Relaxed structures: K3TeO3F3

Biaxial strain was applied to K3TeO3F3 in the (0001) plane. Positive strain is tensile. Indices refer to the conventional cell of the ordered crystal (R3). The atoms and the rest of the lattice relaxed, so that the only stress is the imposed one.

K3TeO3F3 (R3), relaxed in HSE06 (VASP):
{"group": "R3", "cell": {"a": 6.291, "c": 15.365}, "sites": [["F", "9b", 0.0596, 0.8054, 0.3347], ["K", "3a", 0, 0, 0.4936], ["K", "3a", 0, 0, 0.7578], ["K", "3a", 0, 0, 0.9863], ["O", "9b", 0.1128, 0.3763, 0.86], ["Te", "3a", 0, 0, 0.2436]]}

K3TeO3F3 (R3), relaxed in PBEsol (VASP):
{"group": "R3", "cell": {"a": 6.261, "c": 15.218}, "sites": [["F", "9b", 0.0588, 0.8006, 0.3365], ["K", "3a", 0, 0, 0.493], ["K", "3a", 0, 0, 0.7568], ["K", "3a", 0, 0, 0.9866], ["O", "9b", 0.1083, 0.3712, 0.8588], ["Te", "3a", 0, 0, 0.2434]]}

K3TeO3F3 (R3), -3% biaxial strain in the (0001) plane, relaxed in HSE06 (VASP):
{"group": "R3", "cell": {"a": 6.103, "c": 15.947}, "sites": [["F", "9b", 0.1392, 0.735, 0.3336], ["K", "3a", 0, 0, 0.0174], ["K", "3a", 0, 0, 0.2414], ["K", "3a", 0, 0, 0.5085], ["O", "9b", 0.0337, 0.4446, 0.4704], ["Te", "3a", 0, 0, 0.7551]]}

K3TeO3F3 (R3), -3% biaxial strain in the (0001) plane, relaxed in PBEsol (VASP):
{"group": "R3", "cell": {"a": 6.073, "c": 15.853}, "sites": [["F", "9b", 0.1347, 0.7344, 0.3321], ["K", "3a", 0, 0, 0.0174], ["K", "3a", 0, 0, 0.242], ["K", "3a", 0, 0, 0.5097], ["O", "9b", 0.0283, 0.4399, 0.4713], ["Te", "3a", 0, 0, 0.7552]]}

K3TeO3F3 (R3), -3% biaxial strain in the (0001) plane, relaxed in r2SCAN (VASP):
{"group": "R3", "cell": {"a": 6.086, "c": 15.665}, "sites": [["F", "9b", 0.139, 0.7371, 0.3324], ["K", "3a", 0, 0, 0.0136], ["K", "3a", 0, 0, 0.2431], ["K", "3a", 0, 0, 0.5083], ["O", "9b", 0.0303, 0.4453, 0.4722], ["Te", "3a", 0, 0, 0.7558]]}

K3TeO3F3 (R3), -1.5% biaxial strain in the (0001) plane, relaxed in HSE06 (VASP):
{"group": "R3", "cell": {"a": 6.197, "c": 15.642}, "sites": [["F", "9b", 0.0635, 0.8053, 0.334], ["K", "3a", 0, 0, 0.4925], ["K", "3a", 0, 0, 0.7581], ["K", "3a", 0, 0, 0.9841], ["O", "9b", 0.1118, 0.3717, 0.8615], ["Te", "3a", 0, 0, 0.2443]]}

K3TeO3F3 (R3), -1.5% biaxial strain in the (0001) plane, relaxed in PBEsol (VASP):
{"group": "R3", "cell": {"a": 6.167, "c": 15.527}, "sites": [["F", "9b", 0.0627, 0.8006, 0.3356], ["K", "3a", 0, 0, 0.4916], ["K", "3a", 0, 0, 0.7573], ["K", "3a", 0, 0, 0.9841], ["O", "9b", 0.1073, 0.3664, 0.8605], ["Te", "3a", 0, 0, 0.2441]]}

K3TeO3F3 (R3), -1.5% biaxial strain in the (0001) plane, relaxed in r2SCAN (VASP):
{"group": "R3", "cell": {"a": 6.18, "c": 15.325}, "sites": [["F", "9b", 0.065, 0.8046, 0.3353], ["K", "3a", 0, 0, 0.4933], ["K", "3a", 0, 0, 0.7562], ["K", "3a", 0, 0, 0.9883], ["O", "9b", 0.1122, 0.3686, 0.8594], ["Te", "3a", 0, 0, 0.2435]]}

K3TeO3F3 (R3), +1.5% biaxial strain in the (0001) plane, relaxed in HSE06 (VASP):
{"group": "R3", "cell": {"a": 6.386, "c": 15.09}, "sites": [["F", "9b", 0.0565, 0.8059, 0.3352], ["K", "3a", 0, 0, 0.4948], ["K", "3a", 0, 0, 0.7578], ["K", "3a", 0, 0, 0.99], ["O", "9b", 0.1142, 0.3811, 0.8581], ["Te", "3a", 0, 0, 0.2428]]}

K3TeO3F3 (R3), +1.5% biaxial strain in the (0001) plane, relaxed in PBEsol (VASP):
{"group": "R3", "cell": {"a": 6.355, "c": 14.934}, "sites": [["F", "9b", 0.0557, 0.801, 0.3371], ["K", "3a", 0, 0, 0.4944], ["K", "3a", 0, 0, 0.7567], ["K", "3a", 0, 0, 0.9902], ["O", "9b", 0.1096, 0.3761, 0.8568], ["Te", "3a", 0, 0, 0.2425]]}

K3TeO3F3 (R3), +1.5% biaxial strain in the (0001) plane, relaxed in r2SCAN (VASP):
{"group": "R3", "cell": {"a": 6.369, "c": 14.754}, "sites": [["F", "9b", 0.0574, 0.8045, 0.3368], ["K", "3a", 0, 0, 0.4965], ["K", "3a", 0, 0, 0.7556], ["K", "3a", 0, 0, 0.9934], ["O", "9b", 0.1138, 0.3786, 0.8558], ["Te", "3a", 0, 0, 0.2421]]}

K3TeO3F3 (R3), +3% biaxial strain in the (0001) plane, relaxed in HSE06 (VASP):
{"group": "R3", "cell": {"a": 6.48, "c": 14.858}, "sites": [["F", "9b", 0.0537, 0.8067, 0.3355], ["K", "3a", 0, 0, 0.4957], ["K", "3a", 0, 0, 0.7585], ["K", "3a", 0, 0, 0.9947], ["O", "9b", 0.1155, 0.3861, 0.856], ["Te", "3a", 0, 0, 0.2419]]}

K3TeO3F3 (R3), +3% biaxial strain in the (0001) plane, relaxed in PBEsol (VASP):
{"group": "R3", "cell": {"a": 6.449, "c": 14.698}, "sites": [["F", "9b", 0.0532, 0.8019, 0.3375], ["K", "3a", 0, 0, 0.4955], ["K", "3a", 0, 0, 0.7573], ["K", "3a", 0, 0, 0.9945], ["O", "9b", 0.1111, 0.3812, 0.8547], ["Te", "3a", 0, 0, 0.2417]]}

K3TeO3F3 (R3), +3% biaxial strain in the (0001) plane, relaxed in r2SCAN (VASP):
{"group": "R3", "cell": {"a": 6.463, "c": 14.551}, "sites": [["F", "9b", 0.055, 0.8054, 0.3374], ["K", "3a", 0, 0, 0.4975], ["K", "3a", 0, 0, 0.756], ["K", "3a", 0, 0, 0.9957], ["O", "9b", 0.1153, 0.3834, 0.8542], ["Te", "3a", 0, 0, 0.2415]]}

K3TeO3F3 (R3), +3% biaxial strain in the (0001) plane, other dimensions held, relaxed in HSE06 (VASP):
{"group": "R3", "cell": {"a": 6.48, "c": 15.361}, "sites": [["F", "9b", 0.055, 0.8077, 0.3345], ["K", "3a", 0, 0, 0.4927], ["K", "3a", 0, 0, 0.7596], ["K", "3a", 0, 0, 0.9878], ["O", "9b", 0.1161, 0.3847, 0.8595], ["Te", "3a", 0, 0, 0.2433]]}

K3TeO3F3 (R3), +3% biaxial strain in the (0001) plane, other dimensions held, relaxed in PBEsol (VASP):
{"group": "R3", "cell": {"a": 6.449, "c": 15.218}, "sites": [["F", "9b", 0.0548, 0.8031, 0.3364], ["K", "3a", 0, 0, 0.4921], ["K", "3a", 0, 0, 0.7585], ["K", "3a", 0, 0, 0.9878], ["O", "9b", 0.1119, 0.3797, 0.8583], ["Te", "3a", 0, 0, 0.2431]]}

K3TeO3F3 (R3), +3% biaxial strain in the (0001) plane, other dimensions held, relaxed in r2SCAN (VASP):
{"group": "R3", "cell": {"a": 6.463, "c": 15.015}, "sites": [["F", "9b", 0.0568, 0.8068, 0.336], ["K", "3a", 0, 0, 0.4941], ["K", "3a", 0, 0, 0.7576], ["K", "3a", 0, 0, 0.9923], ["O", "9b", 0.1163, 0.3822, 0.8569], ["Te", "3a", 0, 0, 0.2424]]}
